Relaxed crystal structures

AgZn2InPo4 (I-42m), relaxed in r2SCAN+rVV10:
{"group": "I-42m", "cell": {"a": 6.458, "c": 12.954}, "sites": [["Ag", "2a", 0, 0, 0], ["Zn", "4d", 0, 0.5, 0.25], ["In", "2b", 0, 0, 0.5], ["Po", "8i", 0.2459, 0.2459, 0.133]]}
